Relaxed surfaces of CaCrO4 (I41/amd)

Miller indices refer to the conventional cell with roughly a = 7.2 Å, c = 6.3 Å. A slab's termination, or an adsorbate's site, needn't be the most stable one. Unless it was free, the lattice is the bulk crystal's, which may come from another functional.

A (100) slab with H added as an adsorbate (Ca4Cr4HO16, net moment 1 μB), relaxed in r2SCAN+U with the first 10 atoms held:
25
Lattice="6.2556 0 0 0 7.2297 0 0 0 21.2343" pbc="T T F"
O 0.224 1.802 6.273
O 6.027 5.418 6.272
O 4.434 0.501 7.464
Cr 5.452 1.803 7.504
O 4.426 3.101 7.457
O 1.826 4.121 7.458
Cr 0.8 5.419 7.503
O 1.819 6.721 7.459
Ca 2.307 1.804 7.651
Ca 3.946 5.416 7.65
O 0.176 1.809 8.842
O 6.093 5.401 8.85
O 2.911 1.867 9.896
O 3.329 5.45 9.897
Ca 0.765 1.728 11.046
Ca 5.51 5.486 11.116
Cr 3.882 1.893 11.237
O 4.918 3.173 11.245
O 4.876 0.579 11.298
Cr 2.468 5.573 11.315
O 1.21 6.748 11.258
O 1.305 4.147 11.704
H 1.778 3.686 12.418
O 2.842 1.944 12.478
O 3.461 5.656 12.572

A (100) slab with H added as an adsorbate (Ca4Cr4HO16, net moment 1 μB), relaxed in r2SCAN+U with the first 10 atoms held:
25
Lattice="6.2556 0 0 0 7.2297 0 0 0 21.2343" pbc="T T F"
O 0.224 1.802 6.273
O 6.027 5.418 6.272
O 4.434 0.501 7.464
Cr 5.452 1.803 7.504
O 4.426 3.101 7.457
O 1.826 4.121 7.458
Cr 0.8 5.419 7.503
O 1.819 6.721 7.459
Ca 2.307 1.804 7.651
Ca 3.946 5.416 7.65
O 0.168 1.797 8.846
O 6.083 5.427 8.844
O 2.916 1.825 9.891
O 3.326 5.475 9.911
Ca 0.798 1.861 11.089
Ca 5.46 5.413 11.082
Cr 3.971 1.789 11.171
O 5.014 3.122 11.232
O 1.312 4.18 11.262
Cr 2.364 5.452 11.257
O 5.006 0.509 11.39
O 1.399 6.783 11.356
O 3.397 5.338 12.494
O 2.84 2.035 12.562
H 2.996 2.913 12.941
